Relaxed surfaces of MnTiO3 (Pnma)

Miller indices refer to the conventional cell with roughly a = 5.4 Å, b = 7.6 Å, c = 5.2 Å. A slab's termination, or an adsorbate's site, needn't be the most stable one. Unless it was free, the lattice is the bulk crystal's, which may come from another functional.

A (010) slab (8 Mn, 24 O and 8 Ti atoms), relaxed in r2SCAN+U with the first 14 atoms held:
40
Lattice="5.1583 0 0 0 5.3503 0 0 0 28.2654" pbc="T T F"
Ti 0 0 11.548
Ti 2.579 2.675 11.548
O 0.982 1.634 11.999
O 1.597 4.309 11.999
Mn 2.514 0.282 13.421
O 3.17 2.432 13.421
Mn 0.065 2.957 13.421
O 4.567 5.107 13.421
O 0.982 1.634 14.844
O 1.597 4.309 14.844
Ti 0 0 15.295
Ti 2.579 2.675 15.295
O 3.561 1.041 15.746
O 4.176 3.716 15.746
O 1.051 1.603 7.329
O 1.529 4.279 7.33
Ti 2.403 2.661 7.894
Ti 0.176 5.337 7.894
O 3.693 1.261 8.2
O 4.045 3.937 8.2
Mn 4.969 2.477 9.512
Mn 2.769 5.152 9.512
O 0.673 0.204 9.674
O 1.906 2.879 9.674
O 3.586 1.066 11.057
O 4.152 3.741 11.057
Mn 5.115 2.377 17.117
Mn 2.622 5.052 17.117
O 0.588 0.239 17.165
O 1.991 2.914 17.165
O 3.514 0.939 18.603
O 4.224 3.614 18.603
Ti 5.142 0.029 19.089
Ti 2.596 2.704 19.09
O 0.949 1.616 19.563
O 1.631 4.291 19.563
Mn 2.691 0.344 20.658
Mn 5.047 3.019 20.657
O 3.157 2.325 20.849
O 4.581 5.001 20.849

A (120) slab (16 Mn, 48 O and 16 Ti atoms), relaxed in r2SCAN+U with the first 32 atoms held:
80
Lattice="5.1583 0 0 0 13.0637 0 0 0 26.5775" pbc="T T F"
Ti 2.579 4.424 10.987
Ti 2.579 10.956 10.987
O 0.591 1.358 11.127
Mn 2.514 7.921 11.149
O 4.176 12.068 11.215
O 1.597 6.021 11.555
O 4.176 5.018 11.954
O 1.597 12.036 12.294
Mn 5.093 3.119 12.36
O 3.17 9.682 12.382
Ti 0 0.084 12.521
Ti 0 6.616 12.521
O 3.561 1.195 12.749
O 1.988 3.549 12.661
Mn 0.065 10.112 12.683
O 0.982 8.213 13.089
O 3.561 7.21 13.488
O 0.982 1.163 13.828
Mn 2.644 5.31 13.894
O 4.567 11.873 13.916
Ti 2.579 2.275 14.056
Ti 2.579 8.807 14.056
O 0.591 5.74 14.196
Mn 2.514 12.303 14.218
O 4.176 3.387 14.284
O 1.597 10.404 14.624
O 4.176 9.401 15.023
O 1.597 3.354 15.363
Mn 5.093 7.501 15.429
O 3.17 1.001 15.451
Ti 0 4.466 15.591
Ti 0 10.998 15.591
O 2.162 5.431 6.902
O 2.759 11.874 6.988
Mn 2.693 9.991 7.658
Mn 2.424 3.646 7.843
O 4.366 3.115 7.871
O 3.743 8.115 7.882
Ti 2.657 0.141 8.113
Ti 2.641 6.605 8.076
O 0.7 10.01 8.132
O 1.635 1.73 8.183
O 4.324 0.494 8.791
O 1.174 7.321 8.973
Ti 5.128 2.296 9.176
Ti 5.096 8.821 9.224
O 3.273 5.447 9.376
Mn 5.155 11.726 9.362
O 3.604 10.065 9.598
O 1.976 12.347 9.635
O 1.094 3.888 9.826
Mn 0.084 5.695 9.81
O 3.604 2.867 10.46
O 1.059 9.758 10.713
Mn 2.6 1.056 10.934
O 4.513 7.524 10.859
Mn 0.021 1.303 15.643
O 1.934 7.898 15.718
O 3.638 5.665 15.864
O 1.024 12.555 16.117
Mn 2.664 9.727 16.767
O 3.673 11.534 16.752
O 4.555 3.075 16.942
O 1.025 5.357 16.979
Mn 2.575 3.696 17.215
O 0.695 9.975 17.202
Ti 2.549 0.062 17.402
Ti 2.517 6.601 17.353
O 3.754 8.101 17.604
O 1.745 1.864 17.786
O 4.213 0.629 18.395
O 3.28 5.412 18.446
Ti 0.077 2.218 18.465
Ti 0.062 8.817 18.501
O 1.165 7.307 18.695
Mn 5.002 11.777 18.735
O 1.787 12.307 18.707
Mn 0.114 5.431 18.919
O 0.18 3.548 19.59
O 4.741 9.991 19.675

A (001) slab (8 Mn, 24 O and 8 Ti atoms), relaxed in r2SCAN+U with the first 16 atoms held:
40
Lattice="5.3503 0 0 0 7.4939 0 0 0 24.402" pbc="T T F"
O 2.919 5.62 10.32
Mn 0.282 1.873 10.846
Ti 2.675 0 10.911
Ti 2.675 3.747 10.911
Mn 5.069 5.62 10.977
O 2.432 1.873 11.502
O 1.041 4.198 11.894
O 1.041 7.043 11.894
O 3.716 4.198 12.508
O 3.716 7.043 12.508
O 5.107 1.873 12.899
Mn 2.393 5.62 13.425
Ti 0 0 13.491
Ti 0 3.747 13.491
Mn 2.957 1.873 13.556
O 0.243 5.62 14.082
O 3.548 3.85 7.511
O 3.548 7.391 7.511
O 0.25 1.873 7.679
Mn 2.43 1.873 8.087
Mn 2.505 5.62 8.241
Ti 5.128 0.077 8.313
Ti 5.128 3.67 8.313
O 0.353 5.62 8.282
O 1.658 0.374 9.356
O 1.658 3.373 9.356
O 4.418 0.361 9.99
O 4.418 3.386 9.99
O 1.744 0.36 14.412
O 1.744 3.387 14.412
O 4.335 0.375 15.047
O 4.335 3.372 15.047
Ti 2.456 0.076 16.089
Ti 2.456 3.671 16.089
O 3.032 5.62 16.123
Mn 5.185 5.62 16.162
Mn 5.109 1.873 16.315
O 2.928 1.873 16.722
O 0.877 3.85 16.891
O 0.877 7.391 16.891

A (140) slab (24 Mn, 72 O and 24 Ti atoms), relaxed in r2SCAN+U with the first 42 atoms held:
120
Lattice="5.1583 0 0 0 22.6752 0 0 0 24.6536" pbc="T T F"
O 1.597 13.077 10.231
O 3.561 3.705 10.919
Mn 2.644 7.976 10.908
O 4.176 12.22 10.886
O 4.567 19.35 10.92
Ti 0 2.573 11.001
Ti 0 13.911 11.001
O 1.597 1.441 11.082
O 0.591 8.472 11.081
O 0.982 15.602 11.115
Mn 2.514 19.845 11.094
O 4.176 6.23 11.803
Mn 5.093 10.501 11.792
O 3.561 14.744 11.771
O 3.17 21.875 11.804
Ti 2.579 5.098 11.885
Ti 2.579 16.435 11.885
O 0.982 3.966 11.966
O 1.988 10.996 11.965
O 1.597 18.127 11.999
Mn 0.065 22.37 11.978
O 4.567 1.724 12.688
O 3.561 8.755 12.687
Mn 2.644 13.026 12.676
O 4.176 17.269 12.655
Ti 0 7.623 12.769
O 0.591 13.521 12.849
Ti 0 18.96 12.769
Mn 2.514 2.22 12.862
O 1.597 6.491 12.85
O 0.982 20.651 12.883
O 3.561 19.794 13.539
O 3.17 4.249 13.572
O 4.176 11.279 13.571
Mn 5.093 15.55 13.56
Mn 0.065 4.745 13.746
O 0.982 9.016 13.735
Ti 2.579 10.147 13.653
O 1.988 16.046 13.733
Ti 2.579 21.485 13.653
O 1.597 0.501 13.767
O 4.176 22.319 14.423
O 5.078 2.319 6.93
O 0.767 13.738 7.213
O 1.238 5.331 7.323
O 4.477 9.34 7.423
O 3.251 15.781 7.381
Ti 0.057 3.916 7.624
O 3.511 18.698 7.616
Mn 2.356 20.303 7.644
O 0.561 21.211 7.651
Mn 2.593 9.819 7.831
Ti 4.964 15.194 7.761
Mn 0.202 0.584 7.918
O 3.59 4.555 8.215
O 1.668 7.975 8.294
O 3.149 11.87 8.3
O 0.811 16.578 8.315
Ti 2.441 6.269 8.401
Mn 0.01 12.123 8.377
Mn 2.455 13.869 8.427
Ti 2.604 17.363 8.366
O 2.105 0.951 8.508
Ti 5.108 8.769 8.946
O 4.135 7.068 9.031
Mn 2.683 2.844 9.143
O 1.03 10.524 9.184
O 4.404 14.28 9.236
O 1.362 18.992 9.155
O 3.432 21.191 9.177
O 0.674 3.507 9.347
Ti 0.03 20.39 9.258
O 4.263 1.215 9.932
O 3.539 9.674 9.95
Ti 2.635 0.096 10.038
O 3.251 16.984 10.013
Mn 5.017 5.473 10.075
O 1.919 5.95 10.148
Ti 2.605 11.388 10.144
Mn 0.151 17.388 10.272
O 0.982 21.582 10.256
O 3.561 13.813 14.397
Mn 2.73 18.008 14.381
Ti 0.026 1.332 14.51
O 4.498 6.771 14.506
Mn 2.438 7.247 14.579
Ti 0.055 12.624 14.615
O 0.672 18.412 14.641
O 0.96 3.046 14.704
O 1.684 11.506 14.722
O 3.253 9.214 15.307
Ti 2.609 15.005 15.395
O 1.825 21.116 15.418
O 3.609 2.196 15.469
Mn 0.104 9.877 15.51
O 0.853 14.206 15.476
O 3.941 16.404 15.498
O 1.556 5.653 15.623
Ti 2.529 3.952 15.707
O 4.685 11.769 16.145
Mn 5.034 21.528 16.227
Mn 2.588 0.597 16.276
Ti 5.02 6.452 16.253
Ti 0.024 18.033 16.289
O 3.389 18.818 16.339
O 0.57 0.851 16.353
O 4.248 4.745 16.36
O 1.011 8.166 16.438
Mn 2.781 12.136 16.736
Mn 0.013 2.902 16.822
Ti 2.384 20.202 16.893
Ti 2.637 8.804 17.03
O 3.139 14.184 17.002
Mn 4.935 15.092 17.01
O 0.928 16.699 17.041
O 1.898 3.381 17.23
O 3.817 7.389 17.331
O 0.67 19.616 17.273
O 3.346 21.658 17.44
O 2.499 10.401 17.724

A (100) slab (8 Mn, 24 O and 8 Ti atoms), relaxed in r2SCAN+U with the first 16 atoms held:
40
Lattice="5.1583 0 0 0 7.4939 0 0 0 24.8081" pbc="T T F"
Mn 2.644 1.873 10.785
O 4.567 5.62 10.823
Ti 0 0 11.066
Ti 0 3.747 11.066
O 0.591 1.873 11.31
Mn 2.514 5.62 11.348
O 3.561 0.451 12.108
O 3.561 3.296 12.108
O 0.982 4.198 12.7
O 0.982 7.043 12.7
Mn 5.093 1.873 13.46
O 3.17 5.62 13.498
Ti 2.579 0 13.742
Ti 2.579 3.747 13.742
O 1.988 1.873 13.985
Mn 0.065 5.62 14.023
O 1.018 3.911 7.494
O 1.018 7.33 7.494
O 3.201 5.62 8.074
Mn 0.059 5.62 8.25
Mn 0.214 1.873 8.265
Ti 2.501 3.855 8.5
Ti 2.501 7.386 8.5
O 2.285 1.873 8.601
O 4.306 0.416 9.384
O 4.306 3.331 9.384
O 1.698 4.173 10.101
O 1.698 7.068 10.101
O 4.277 0.426 14.707
O 4.277 3.321 14.707
O 1.726 4.163 15.424
O 1.726 7.078 15.424
O 4.863 5.62 16.206
Ti 5.08 0.108 16.308
Ti 5.08 3.639 16.308
Mn 2.793 5.62 16.543
Mn 2.638 1.873 16.558
O 0.622 1.873 16.734
O 3.597 0.164 17.314
O 3.597 3.583 17.314

A (121) slab (16 Mn, 48 O and 16 Ti atoms), relaxed in r2SCAN+U with the first 32 atoms held:
80
Lattice="7.4319 0 0 -0.2715 10.5507 0 0 0 24.8858" pbc="T T F"
O 5.71 2.689 10.503
Mn 1.814 0.176 11.019
Mn 5.62 0.242 10.952
Ti 0.136 2.709 11.124
Ti 3.852 2.709 11.124
O 5.574 7.363 11.11
Ti 0 7.984 11.124
Ti 3.716 7.984 11.124
O 1.858 8.605 11.138
Mn 5.89 5.242 11.23
Mn 2.083 5.176 11.296
O 1.994 2.729 11.745
O 4.087 4.458 12.021
O 7.209 1.07 12.136
O 0.494 6.368 12.114
O 4.301 9.495 12.261
O 6.982 3.859 12.625
O 4.346 1.733 12.749
O 3.357 6.986 12.772
O 7.197 8.896 12.865
O 2.129 0.075 13.141
Mn 1.768 8.178 13.589
O 1.994 4.749 13.747
Mn 5.394 8.112 13.656
Ti 0.271 0.095 13.762
Ti 3.987 0.095 13.762
Ti 0.136 5.37 13.762
Ti 3.852 5.37 13.762
O 5.71 5.991 13.776
Mn 2.31 2.628 13.867
Mn 5.935 2.562 13.934
O 5.845 0.115 14.382
O 6.746 9.014 7.508
O 3.483 1.77 7.617
O 3.644 7.065 7.578
O 7.114 3.547 7.732
O 1.829 5.048 7.886
Mn 1.829 2.856 8.282
O 1.746 10.046 8.316
Mn 5.371 2.727 8.373
Ti 3.762 0.261 8.545
O 5.711 0.63 8.473
Ti 0.042 5.124 8.542
Ti 3.566 5.555 8.527
Mn 5.518 7.741 8.48
Ti -0.246 10.358 8.498
Mn 2.001 7.999 8.563
O 5.522 5.495 8.722
O 0.255 7.083 9.328
O 3.457 3.676 9.486
O 4.029 8.967 9.469
O 0.753 1.63 9.617
O 3.095 6.442 10.069
O 0.388 4.44 10.213
O 6.98 9.644 10.2
O 3.605 0.942 10.266
O 0.518 1.861 14.62
O 4.303 3.71 14.686
O 3.463 8.914 14.673
O 0.757 6.912 14.817
O 3.371 1.174 15.269
O 7.255 4.387 15.417
O 0.394 9.678 15.4
O 3.597 6.271 15.558
O 5.761 7.859 16.163
Ti 0.361 2.542 16.341
Mn 1.851 5.355 16.323
Ti 3.81 8.23 16.344
O 5.844 2.173 16.413
Ti 4.098 2.996 16.388
Mn 5.766 5.613 16.406
Ti 0.286 7.799 16.359
Mn 6.184 0.076 16.512
O 2.105 3.308 16.57
Mn 2.023 10.498 16.603
O 2.023 8.306 17
O 4.17 9.807 17.154
O 0.64 1.033 17.269
O 0.208 6.289 17.308
O 4.537 4.34 17.377

A (111) slab (16 Mn, 48 O and 16 Ti atoms), relaxed in r2SCAN+U with the first 29 atoms held:
80
Lattice="7.4319 0 0 3.5802 8.3635 0 0 0 27.9254" pbc="T T F"
O 4.087 7.008 11.591
Mn 5.62 2.67 11.907
O 9.426 5.281 11.875
Mn 1.814 2.629 11.991
O 6.982 6.631 12.354
O 2.129 0.653 12.773
O 7.209 3.83 12.769
Ti 0.271 0.06 12.956
Ti 3.987 0.06 12.956
O 4.346 4.653 13.142
O 9.426 7.83 13.138
O 4.573 1.852 13.558
Mn 9.742 5.854 13.921
O 2.129 3.202 14.037
Mn 5.935 5.812 14.005
O 7.468 1.474 14.32
O 4.346 7.202 14.405
Ti 3.987 3.417 14.619
Ti 7.703 3.417 14.619
O 7.209 7.996 14.834
O 7.938 5.36 14.918
Mn 2.04 1.022 15.234
O 5.845 3.632 15.202
Mn 5.665 0.98 15.318
O 3.402 4.982 15.681
O 3.629 2.182 16.097
O 9.561 7.368 16.101
Ti 3.987 6.774 16.283
Ti 7.703 6.774 16.283
O 4.595 7.443 7.033
Mn 1.923 0.81 7.44
O 9.199 6.007 7.375
O 6.457 5.346 7.731
O 8.024 2.265 7.857
O 3.745 0.135 8.098
Ti 7.58 6.63 8.071
Ti 3.337 6.84 8.071
O 3.408 2.898 8.193
Mn 9.132 4.011 8.33
Mn 5.201 4.14 8.659
O 10.392 8.256 9.132
O 3.638 5.48 9.321
Ti 3.792 1.669 9.486
Ti 7.465 1.746 9.526
O 5.656 2.283 9.501
O 1.944 1.027 9.792
O 7.863 6.39 9.87
O 8.148 3.54 10.193
O 5.718 4.797 10.756
Mn 5.904 7.619 10.781
Mn 9.47 7.501 10.859
O 3.57 3.137 10.951
O 4.293 0.495 11.096
Ti 3.847 5.02 11.291
Ti 7.541 5.004 11.283
O 7.227 1.295 11.538
O 8.16 2.999 16.466
O 5.832 6.138 16.521
O 1.002 0.183 16.883
Mn 6.284 4.076 17.15
Mn 2.388 3.993 17.204
O 6.044 1.626 17.425
O 7.391 8.135 17.648
O 8.174 5.454 17.685
Ti 4.24 1.581 17.952
Ti 7.868 1.797 18.197
O 4.49 3.725 18.214
O 3.549 6.344 18.28
O 2.369 2.144 18.532
Mn 5.54 7.753 18.601
O 7.479 3.394 19.204
Ti 4.31 5.09 19.399
O 0.369 0.503 19.473
Ti 7.705 5.256 19.452
Mn 9.562 7.931 19.496
O 5.976 5.958 19.669
O 4.585 1.176 19.754
O 8.802 6.286 20.32
Mn 3.204 2.423 20.426
O 3.475 4.304 20.742
